Relaxed point defects in AlNiBe4 (F-43m)

Each is one defect in a periodic cell, named by the atoms that it adds and removes. Nearby atoms may have rearranged, and its site needn't be the most stable one. Unless it was free, the lattice is the bulk crystal's, which may come from another functional.

One interstitial H atom (Al4Be16HNi4), relaxed in r2SCAN with the lattice free:
25
Lattice="0.0133 0.0133 -6.0406 6.0406 0.0133 -0.0133 -0.0133 -6.0406 0.0133" pbc="T T T"
Al 3.009 -2.996 -6.026
Al 0.021 -0.009 -6.026
Be 5.298 -3.746 -5.301
Be 0.748 -2.269 -5.282
Be 2.253 -0.764 -5.271
Be 3.736 -5.309 -5.213
Ni 4.524 -1.474 -4.561
Ni 1.53 -4.534 -4.547
Be 5.295 -5.269 -3.777
Be 3.776 -3.75 -3.777
Be 2.265 -2.269 -3.766
Be 0.748 -0.753 -3.766
Al 0.022 -2.996 -3.039
Al 3.009 -0.009 -3.039
Be 0.746 -5.282 -2.272
Be 2.27 -3.76 -2.275
Be 3.776 -2.258 -2.285
Be 5.298 -0.734 -2.289
Ni 4.626 -4.419 -1.616
Ni 1.53 -1.488 -1.501
Be 0.746 -3.763 -0.753
Be 5.295 -2.258 -0.766
Be 2.182 -5.322 -0.713
H 3.703 -5.342 -0.693
Be 3.736 -0.822 -0.726
